Relaxed structures from a DFT study of SiMe3(NEt2) adsorbed on TiN(111), with a full layer of NH in the places of the next N

They can include metastable forms and reference structures, such as a clean host or a free molecule. Learned potentials proposed many of the starting structures, and made any amorphous part.

A slab (C7H31N49O12SiTi48), relaxed in r2SCAN+rVV10 with the first 48 atoms held:
148
Lattice="10.3475 0 0 -5.1737 8.9612 0 0 0 31" pbc="T T F"
O 1.725 0 5
O 6.898 0 5
O -0.862 1.494 5
O 4.311 1.494 5
O 1.725 2.987 5
O 6.898 2.987 5
O -0.862 4.481 5
O 4.311 4.481 5
O -3.449 5.974 5
O 1.725 5.974 5
O -0.862 7.468 5
O 4.311 7.468 5
Ti 3.449 0 5.95
Ti 8.623 0 5.95
Ti 0.862 1.494 5.95
Ti 6.036 1.494 5.95
Ti -1.725 2.987 5.95
Ti 3.449 2.987 5.95
Ti 0.862 4.481 5.95
Ti 6.036 4.481 5.95
Ti -1.725 5.974 5.95
Ti 3.449 5.974 5.95
Ti -4.311 7.468 5.95
Ti 0.862 7.468 5.95
N 0 0 7.17
N 5.174 0 7.17
N 2.587 1.494 7.17
N 7.761 1.494 7.17
N 0 2.987 7.17
N 5.174 2.987 7.17
N -2.587 4.481 7.17
N 2.587 4.481 7.17
N 0 5.974 7.17
N 5.174 5.974 7.17
N -2.587 7.468 7.17
N 2.587 7.468 7.17
Ti 1.725 0 8.389
Ti 6.898 0 8.389
Ti -0.862 1.494 8.389
Ti 4.311 1.494 8.389
Ti 1.725 2.987 8.389
Ti 6.898 2.987 8.389
Ti -0.862 4.481 8.389
Ti 4.311 4.481 8.389
Ti -3.449 5.974 8.389
Ti 1.725 5.974 8.389
Ti -0.862 7.468 8.389
Ti 4.311 7.468 8.389
N 3.45 0 9.609
N 8.624 0.001 9.61
N 0.862 1.494 9.61
N 6.037 1.495 9.611
N -1.725 2.988 9.612
N 3.45 2.987 9.611
N 0.862 4.48 9.611
N 6.037 4.481 9.612
N -1.725 5.973 9.611
N 3.45 5.974 9.611
N -4.311 7.467 9.611
N 0.863 7.467 9.61
Ti 0.001 0 10.833
Ti 2.586 1.492 10.832
Ti 7.762 1.494 10.837
Ti 0.001 2.988 10.837
Ti 5.174 2.989 10.837
Ti -2.586 4.48 10.842
Ti 2.589 4.481 10.834
Ti 0.001 5.974 10.835
Ti 5.174 5.975 10.837
Ti -2.586 7.471 10.834
Ti 2.588 7.47 10.832
Ti 0 8.96 10.83
N 6.9 -0.001 12.048
N 4.311 1.492 12.047
N 1.724 2.987 12.049
N 1.726 5.974 12.049
N -0.862 7.469 12.049
N 1.726 0 12.051
N -0.862 1.495 12.053
N 6.9 2.989 12.057
N -0.862 4.479 12.056
N 4.313 4.481 12.054
N -3.449 5.973 12.053
N 4.313 7.468 12.05
Ti 3.456 0.007 13.283
Ti 0.866 1.493 13.28
Ti 6.043 1.495 13.276
Ti -1.724 2.993 13.302
Ti 3.444 2.991 13.279
Ti 0.859 4.486 13.284
Ti 6.036 4.481 13.3
Ti -1.721 5.98 13.284
Ti 3.448 5.974 13.284
Ti -4.303 7.471 13.281
Ti 0.869 7.476 13.278
Ti 3.459 8.96 13.282
N 5.171 2.981 14.349
N 0.005 5.981 14.345
N 5.177 0.002 14.357
N 2.589 1.495 14.357
N 7.762 1.487 14.352
N 0.002 2.987 14.36
N -2.587 4.485 14.363
N 2.584 4.48 14.355
N 5.175 5.976 14.354
N -2.583 7.469 14.357
N 2.589 7.467 14.357
N -5.171 8.959 14.359
H 7.756 1.442 15.364
H 2.578 1.482 15.372
H 0.034 2.942 15.373
H 5.109 2.886 15.355
H -2.61 4.54 15.377
H 2.557 4.463 15.37
H 0.019 5.995 15.357
H 5.156 6.024 15.366
H -2.565 7.477 15.371
H 2.583 7.454 15.372
H 0.001 8.947 15.371
H 5.179 8.95 15.374
H 4.556 4.433 16.542
H 6.616 2.926 16.758
H -0.568 4.6 16.883
H 6.238 7.054 16.897
H 8.337 2.874 16.993
H -1.215 6.211 17.194
C 7.387 2.993 17.53
C 4.457 4.394 17.63
C -0.775 5.331 17.67
H 4.319 3.35 17.921
H 3.54 4.93 17.895
H 7.3 0.879 18.015
C 6.092 6.973 17.978
N 7.35 4.319 18.127
H 0.178 5.617 18.124
H 5.208 7.561 18.244
C 7.218 1.845 18.523
Si 5.903 5.185 18.511
H -3.396 7.444 18.463
C -1.735 4.76 18.707
H 6.239 1.892 19.005
H -1.253 3.929 19.241
H 7.979 1.879 19.305
H -1.935 5.522 19.468
C 5.559 5.174 20.356
H 4.67 5.763 20.594
H 5.393 4.157 20.717
H 6.389 5.595 20.929

A slab (C7H31N49O12SiTi48), relaxed in r2SCAN+rVV10 with the first 48 atoms held:
148
Lattice="10.3475 0 0 -5.1737 8.9612 0 0 0 31" pbc="T T F"
O 1.725 0 5
O 6.898 0 5
O -0.862 1.494 5
O 4.311 1.494 5
O 1.725 2.987 5
O 6.898 2.987 5
O -0.862 4.481 5
O 4.311 4.481 5
O -3.449 5.974 5
O 1.725 5.974 5
O -0.862 7.468 5
O 4.311 7.468 5
Ti 3.449 0 5.95
Ti 8.623 0 5.95
Ti 0.862 1.494 5.95
Ti 6.036 1.494 5.95
Ti -1.725 2.987 5.95
Ti 3.449 2.987 5.95
Ti 0.862 4.481 5.95
Ti 6.036 4.481 5.95
Ti -1.725 5.974 5.95
Ti 3.449 5.974 5.95
Ti -4.311 7.468 5.95
Ti 0.862 7.468 5.95
N 0 0 7.17
N 5.174 0 7.17
N 2.587 1.494 7.17
N 7.761 1.494 7.17
N 0 2.987 7.17
N 5.174 2.987 7.17
N -2.587 4.481 7.17
N 2.587 4.481 7.17
N 0 5.974 7.17
N 5.174 5.974 7.17
N -2.587 7.468 7.17
N 2.587 7.468 7.17
Ti 1.725 0 8.389
Ti 6.898 0 8.389
Ti -0.862 1.494 8.389
Ti 4.311 1.494 8.389
Ti 1.725 2.987 8.389
Ti 6.898 2.987 8.389
Ti -0.862 4.481 8.389
Ti 4.311 4.481 8.389
Ti -3.449 5.974 8.389
Ti 1.725 5.974 8.389
Ti -0.862 7.468 8.389
Ti 4.311 7.468 8.389
N 3.449 0 9.611
N 8.623 0 9.61
N 0.863 1.493 9.611
N 6.036 1.494 9.61
N -1.725 2.987 9.61
N 3.45 2.987 9.61
N 0.862 4.48 9.61
N 6.037 4.482 9.612
N -1.725 5.974 9.611
N 3.45 5.974 9.611
N -4.311 7.468 9.612
N 0.862 7.468 9.61
Ti -0.001 0.002 10.836
Ti 5.177 0.002 10.833
Ti 2.587 1.496 10.836
Ti 7.763 1.494 10.833
Ti 0 2.987 10.832
Ti 5.173 2.986 10.835
Ti -2.586 4.482 10.837
Ti 2.587 4.482 10.833
Ti 0.003 5.974 10.833
Ti 5.175 5.976 10.839
Ti -2.588 7.466 10.84
Ti 2.586 7.468 10.831
N 6.899 0 12.049
N 1.725 2.987 12.05
N 1.725 5.974 12.049
N -0.861 7.466 12.048
N -0.863 1.494 12.05
N 4.312 1.495 12.051
N 6.899 2.987 12.05
N -0.862 4.481 12.051
N 4.311 4.48 12.051
N -3.448 5.976 12.059
N 4.314 7.468 12.053
N -3.451 8.96 12.053
Ti 3.454 0.009 13.277
Ti 8.62 0 13.279
Ti 0.863 1.494 13.281
Ti 6.039 1.5 13.284
Ti -1.721 2.984 13.28
Ti 3.455 2.994 13.286
Ti 0.863 4.478 13.28
Ti 6.041 4.488 13.285
Ti -1.723 5.979 13.295
Ti 3.446 5.977 13.279
Ti -4.301 7.473 13.306
Ti 0.862 7.469 13.28
N 2.588 1.495 14.35
N 0.001 8.96 14.348
N -0.001 0 14.359
N 7.761 1.493 14.357
N 0.001 2.985 14.359
N 5.176 2.989 14.359
N -2.585 4.477 14.357
N 2.586 4.481 14.358
N 0 5.973 14.354
N 5.168 5.973 14.354
N -2.579 7.473 14.353
N 2.585 7.467 14.357
H 2.547 1.506 15.362
H 7.751 1.479 15.372
H -0.009 2.976 15.374
H 5.186 2.993 15.373
H 7.771 4.418 15.37
H 2.578 4.47 15.373
H 0.02 5.94 15.367
H 5.122 5.956 15.366
H -2.466 7.547 15.363
H 2.578 7.455 15.372
H 0.008 8.944 15.361
H 5.11 8.959 15.371
H 4.183 1.274 16.59
H -3.469 6.047 16.644
H 1.086 1.012 16.935
H 0.329 7.512 16.872
H -4.286 7.554 16.955
H -1.39 5.678 17.123
C -3.614 6.822 17.408
N -2.314 7.457 17.642
C 4.242 1.194 17.679
C 0.147 6.996 17.818
H 5.254 0.878 17.937
H 0.853 6.165 17.892
C -1.273 6.46 17.887
C 1.265 0.923 18.011
H 4.101 2.199 18.089
Si 2.9 0.084 18.372
H 1.289 1.936 18.422
H 5.124 5.731 18.353
H 0.409 0.409 18.455
C 6.068 6.205 18.635
H 0.368 7.685 18.635
H -1.41 5.959 18.859
H 6.696 5.44 19.094
H 5.85 6.962 19.392
C -2.025 8.945 20.231
H -1.101 8.42 20.488
H 3.209 0.982 20.674
H -2.847 8.414 20.718

A slab (C7H31N49O12SiTi48), relaxed in r2SCAN+rVV10 with the first 48 atoms held:
148
Lattice="10.3475 0 0 -5.1737 8.9612 0 0 0 31" pbc="T T F"
O 1.725 0 5
O 6.898 0 5
O -0.862 1.494 5
O 4.311 1.494 5
O 1.725 2.987 5
O 6.898 2.987 5
O -0.862 4.481 5
O 4.311 4.481 5
O -3.449 5.974 5
O 1.725 5.974 5
O -0.862 7.468 5
O 4.311 7.468 5
Ti 3.449 0 5.95
Ti 8.623 0 5.95
Ti 0.862 1.494 5.95
Ti 6.036 1.494 5.95
Ti -1.725 2.987 5.95
Ti 3.449 2.987 5.95
Ti 0.862 4.481 5.95
Ti 6.036 4.481 5.95
Ti -1.725 5.974 5.95
Ti 3.449 5.974 5.95
Ti -4.311 7.468 5.95
Ti 0.862 7.468 5.95
N 0 0 7.17
N 5.174 0 7.17
N 2.587 1.494 7.17
N 7.761 1.494 7.17
N 0 2.987 7.17
N 5.174 2.987 7.17
N -2.587 4.481 7.17
N 2.587 4.481 7.17
N 0 5.974 7.17
N 5.174 5.974 7.17
N -2.587 7.468 7.17
N 2.587 7.468 7.17
Ti 1.725 0 8.389
Ti 6.898 0 8.389
Ti -0.862 1.494 8.389
Ti 4.311 1.494 8.389
Ti 1.725 2.987 8.389
Ti 6.898 2.987 8.389
Ti -0.862 4.481 8.389
Ti 4.311 4.481 8.389
Ti -3.449 5.974 8.389
Ti 1.725 5.974 8.389
Ti -0.862 7.468 8.389
Ti 4.311 7.468 8.389
N 3.449 0 9.611
N 8.623 0.001 9.61
N 0.862 1.494 9.611
N 6.036 1.495 9.61
N -1.724 2.988 9.611
N 3.45 2.987 9.61
N 0.862 4.481 9.611
N 6.037 4.482 9.611
N -1.725 5.975 9.612
N 3.449 5.974 9.61
N -4.311 7.468 9.611
N 0.861 7.468 9.61
Ti -0.002 0.003 10.834
Ti 5.176 0.003 10.834
Ti 2.587 1.497 10.835
Ti 7.763 1.494 10.834
Ti 0 2.987 10.835
Ti 5.175 2.987 10.834
Ti -2.586 4.483 10.84
Ti 2.587 4.483 10.832
Ti 0.001 5.975 10.836
Ti 5.174 5.975 10.835
Ti -2.587 7.467 10.84
Ti 2.588 7.468 10.829
N 6.9 0.001 12.048
N 4.312 4.481 12.049
N 1.725 5.974 12.048
N 4.312 7.469 12.049
N 1.723 0.002 12.05
N -0.862 1.494 12.053
N 4.313 1.495 12.051
N 1.724 2.987 12.051
N 6.899 2.988 12.051
N -0.863 4.484 12.055
N -3.447 5.976 12.058
N -0.862 7.467 12.053
Ti 3.457 0.007 13.279
Ti 8.621 0.002 13.28
Ti 0.863 1.492 13.289
Ti 6.04 1.505 13.284
Ti -1.721 2.989 13.283
Ti 3.453 2.994 13.282
Ti 0.864 4.479 13.281
Ti 6.038 4.491 13.285
Ti -1.723 5.983 13.306
Ti 3.444 5.978 13.277
Ti -4.307 7.47 13.287
Ti 0.864 7.471 13.277
N 5.177 0.003 14.35
N 2.589 1.494 14.35
N 7.76 1.494 14.358
N 0.001 2.987 14.358
N 5.174 2.991 14.358
N -2.586 4.48 14.362
N 2.587 4.482 14.356
N 0.006 5.974 14.353
N 5.167 5.975 14.35
N -2.585 7.475 14.354
N 2.586 7.469 14.357
N 5.174 8.958 14.358
H 2.588 1.501 15.362
H 7.76 1.483 15.373
H -0.014 2.984 15.373
H 5.183 3 15.373
H 7.746 4.439 15.376
H 2.58 4.468 15.371
H 0.035 5.958 15.366
H 5.104 5.964 15.362
H 2.578 7.456 15.371
H -2.59 7.602 15.364
H 5.13 8.906 15.37
H 0.05 8.95 15.362
H 0.979 1.259 16.64
H 4.216 1.302 16.683
H 6.611 6.355 16.677
H -0.623 7.576 16.879
H -1.519 6.082 16.963
C -1.293 6.997 17.525
C -3.749 6.907 17.627
H 5.731 7.573 17.578
C 1.074 1.282 17.729
N -2.547 7.728 17.695
C 4.144 1.262 17.773
H 1.136 2.331 18.035
H 4.133 2.291 18.143
H 5.056 0.793 18.153
H 0.152 0.881 18.157
Si 2.595 0.376 18.342
H 0.345 6.05 18.577
H 5.456 5.383 18.652
H 7.198 5.158 18.774
C 6.407 5.91 18.768
C -0.547 6.64 18.809
H -0.219 7.539 19.334
H -1.172 6.065 19.494
H 6.408 6.411 19.739
C 2.53 0.431 20.218
H 2.505 1.464 20.578
H -3.542 8.896 20.594
H -1.782 8.902 20.675

A slab (C7H31N49O12SiTi48), relaxed in rev-vdW-DF2 with the first 48 atoms held:
148
Lattice="10.362 0 0 -5.181 8.9737 0 0 0 31.0434" pbc="T T F"
O 1.727 0 5.007
O 6.908 0 5.007
O -0.863 1.496 5.007
O 4.317 1.496 5.007
O 1.727 2.991 5.007
O 6.908 2.991 5.007
O -0.863 4.487 5.007
O 4.317 4.487 5.007
O -3.454 5.982 5.007
O 1.727 5.982 5.007
O -0.863 7.479 5.007
O 4.317 7.479 5.007
Ti 3.454 0 5.958
Ti 8.635 0 5.958
Ti 0.863 1.496 5.958
Ti 6.045 1.496 5.958
Ti -1.727 2.991 5.958
Ti 3.454 2.991 5.958
Ti 0.863 4.487 5.958
Ti 6.045 4.487 5.958
Ti -1.727 5.982 5.958
Ti 3.454 5.982 5.958
Ti -4.317 7.479 5.958
Ti 0.863 7.479 5.958
N 0 0 7.18
N 5.181 0 7.18
N 2.591 1.496 7.18
N 7.772 1.496 7.18
N 0 2.991 7.18
N 5.181 2.991 7.18
N -2.591 4.487 7.18
N 2.591 4.487 7.18
N 0 5.982 7.18
N 5.181 5.982 7.18
N -2.591 7.479 7.18
N 2.591 7.479 7.18
Ti 1.727 0 8.401
Ti 6.908 0 8.401
Ti -0.863 1.496 8.401
Ti 4.317 1.496 8.401
Ti 1.727 2.991 8.401
Ti 6.908 2.991 8.401
Ti -0.863 4.487 8.401
Ti 4.317 4.487 8.401
Ti -3.454 5.982 8.401
Ti 1.727 5.982 8.401
Ti -0.863 7.479 8.401
Ti 4.317 7.479 8.401
N 3.454 0.001 9.623
N 8.636 0.001 9.623
N 0.863 1.497 9.624
N 6.045 1.497 9.624
N -1.727 2.992 9.624
N 3.454 2.992 9.624
N 0.863 4.487 9.624
N 6.045 4.487 9.624
N -1.727 5.983 9.624
N 3.454 5.983 9.624
N -4.317 7.478 9.624
N 0.864 7.479 9.623
Ti 0.001 0.002 10.85
Ti 5.181 0.001 10.847
Ti 2.59 1.495 10.849
Ti 2.592 4.488 10.85
Ti -2.59 7.482 10.85
Ti 2.591 7.481 10.849
Ti 7.773 1.497 10.852
Ti 0 2.993 10.852
Ti 5.181 2.993 10.852
Ti -2.589 4.488 10.855
Ti 0.001 5.984 10.85
Ti 5.181 5.985 10.852
N 1.728 0.001 12.067
N 6.909 0 12.065
N -0.864 1.498 12.069
N 4.317 1.495 12.065
N 1.726 2.991 12.065
N 6.909 2.993 12.071
N -0.865 4.487 12.07
N 4.318 4.488 12.069
N -3.454 5.983 12.068
N 1.728 5.984 12.065
N -0.863 7.48 12.066
N 4.318 7.479 12.067
Ti 3.459 0.006 13.299
Ti 8.642 0 13.299
Ti 0.866 1.497 13.296
Ti 6.05 1.497 13.293
Ti -1.728 2.997 13.314
Ti 3.45 2.995 13.296
Ti 0.859 4.491 13.296
Ti 6.043 4.488 13.308
Ti -1.726 5.988 13.299
Ti 3.452 5.983 13.3
Ti -4.312 7.483 13.296
Ti 0.868 7.484 13.295
N 0.002 0 14.384
N 5.183 0.002 14.383
N 2.592 1.498 14.384
N 7.772 1.493 14.381
N 0.001 2.993 14.386
N 5.178 2.988 14.375
N -2.592 4.492 14.386
N 2.586 4.487 14.38
N 0.003 5.987 14.371
N 5.182 5.984 14.377
N -2.588 7.479 14.383
N 2.592 7.478 14.384
H 2.583 1.488 15.408
H 7.768 1.464 15.404
H 5.142 2.911 15.394
H 0.024 2.962 15.409
H -2.622 4.542 15.409
H 2.553 4.473 15.402
H 0.013 5.995 15.393
H 5.174 6.018 15.399
H -2.578 7.484 15.407
H 2.586 7.47 15.408
H -5.179 8.972 15.408
H 0.002 8.964 15.408
H 4.467 4.468 16.624
H 6.517 2.988 16.946
H 6.116 7.177 16.932
H -0.609 4.649 17.058
H 8.254 2.955 17.183
H -1.265 6.293 17.23
C 7.295 3.105 17.717
C 4.343 4.49 17.717
C -0.851 5.439 17.787
H 3.415 5.046 17.933
C 5.945 7.115 18.018
H 4.193 3.456 18.066
N 7.251 4.47 18.234
H 7.224 1.011 18.32
H 0.09 5.754 18.268
H 5.034 7.69 18.253
H -3.574 7.621 18.518
Si 5.777 5.328 18.593
C 7.131 2.01 18.776
C -1.859 4.943 18.825
H 6.142 2.074 19.257
H -1.397 4.146 19.44
H -2.079 5.765 19.529
H 7.895 2.092 19.564
C 5.415 5.355 20.444
H 4.512 5.947 20.662
H 5.252 4.337 20.829
H 6.243 5.799 21.019

A slab (C7H31N49O12SiTi48), relaxed in vdW-DF2 with the first 48 atoms held:
148
Lattice="10.6041 0 0 -5.3021 9.1834 0 0 0 31.7688" pbc="T T F"
O 1.768 0 5.124
O 7.069 0 5.124
O -0.883 1.531 5.124
O 4.418 1.531 5.124
O 1.768 3.061 5.124
O 7.069 3.061 5.124
O -0.883 4.592 5.124
O 4.418 4.592 5.124
O -3.535 6.122 5.124
O 1.768 6.122 5.124
O -0.883 7.653 5.124
O 4.418 7.653 5.124
Ti 3.534 0 6.098
Ti 8.837 0 6.098
Ti 0.883 1.531 6.098
Ti 6.186 1.531 6.098
Ti -1.768 3.061 6.098
Ti 3.534 3.061 6.098
Ti 0.883 4.592 6.098
Ti 6.186 4.592 6.098
Ti -1.768 6.122 6.098
Ti 3.534 6.122 6.098
Ti -4.418 7.653 6.098
Ti 0.883 7.653 6.098
N 0 0 7.348
N 5.302 0 7.348
N 2.651 1.531 7.348
N 7.953 1.531 7.348
N 0 3.061 7.348
N 5.302 3.061 7.348
N -2.651 4.592 7.348
N 2.651 4.592 7.348
N 0 6.122 7.348
N 5.302 6.122 7.348
N -2.651 7.653 7.348
N 2.651 7.653 7.348
Ti 1.768 0 8.597
Ti 7.069 0 8.597
Ti -0.883 1.531 8.597
Ti 4.418 1.531 8.597
Ti 1.768 3.061 8.597
Ti 7.069 3.061 8.597
Ti -0.883 4.592 8.597
Ti 4.418 4.592 8.597
Ti -3.535 6.122 8.597
Ti 1.768 6.122 8.597
Ti -0.883 7.653 8.597
Ti 4.418 7.653 8.597
N 3.535 0 9.847
N 8.837 0.001 9.847
N 0.884 1.531 9.847
N 6.186 1.531 9.848
N -1.767 3.062 9.848
N 3.535 3.062 9.847
N 0.883 4.592 9.847
N 6.186 4.592 9.848
N -1.767 6.122 9.848
N 3.535 6.122 9.847
N -4.418 7.653 9.848
N 0.884 7.653 9.847
Ti 0.001 0.001 11.101
Ti 5.302 0 11.1
Ti 2.651 1.53 11.101
Ti 7.955 1.531 11.104
Ti 0.001 3.062 11.105
Ti 5.302 3.062 11.104
Ti -2.649 4.592 11.108
Ti 2.653 4.592 11.102
Ti 0.001 6.123 11.103
Ti 5.302 6.124 11.104
Ti -2.65 7.656 11.103
Ti 2.652 7.656 11.101
N 1.768 0 12.346
N 7.07 -0.001 12.344
N -0.884 1.531 12.348
N 4.418 1.529 12.344
N 1.767 3.061 12.345
N 7.07 3.061 12.348
N -0.884 4.591 12.349
N 4.418 4.591 12.347
N -3.534 6.122 12.347
N 1.768 6.122 12.344
N -0.884 7.654 12.345
N 4.418 7.654 12.345
Ti 3.54 0.005 13.615
Ti 8.845 -0.001 13.615
Ti 0.886 1.53 13.612
Ti 6.191 1.532 13.608
Ti -1.767 3.065 13.627
Ti 3.531 3.065 13.612
Ti 0.88 4.595 13.613
Ti 6.185 4.593 13.621
Ti -1.766 6.126 13.617
Ti 3.533 6.122 13.614
Ti -4.412 7.655 13.611
Ti 0.888 7.659 13.611
N 5.304 0.001 14.696
N 2.652 1.531 14.697
N 7.954 1.527 14.694
N 0.001 3.061 14.698
N 5.3 3.058 14.688
N 2.648 4.591 14.694
N 7.951 4.594 14.699
N 0.003 6.126 14.687
N 5.302 6.123 14.69
N -2.649 7.653 14.697
N 2.652 7.652 14.697
N -5.3 9.181 14.698
H 2.647 1.526 15.717
H 7.951 1.504 15.712
H 0.022 3.039 15.717
H 5.279 3.011 15.704
H 2.629 4.584 15.713
H 7.928 4.621 15.718
H 0.014 6.134 15.705
H 5.291 6.149 15.707
H 2.648 7.646 15.717
H -2.643 7.662 15.716
H -5.296 9.174 15.718
H 0.002 9.178 15.716
H 4.597 4.551 17.076
H 6.393 7.177 17.345
H 6.605 2.939 17.4
H -0.692 4.562 17.384
H 8.337 2.841 17.593
H -1.286 6.211 17.614
C 7.404 3.029 18.14
C -0.881 5.336 18.131
C 4.49 4.577 18.163
H 3.599 5.171 18.391
C 6.233 7.136 18.427
H 4.297 3.556 18.509
H 0.078 5.611 18.584
N 7.427 4.414 18.657
H 5.357 7.751 18.661
H 7.259 0.941 18.761
H -3.506 7.606 18.906
Si 5.989 5.35 19.024
C 7.221 1.936 19.218
C -1.871 4.844 19.209
H 6.255 2.043 19.72
H -1.412 4.023 19.776
H -2.034 5.65 19.931
H 8.004 1.988 19.977
C 5.642 5.408 20.892
H 4.776 6.04 21.113
H 5.435 4.408 21.283
H 6.491 5.812 21.452
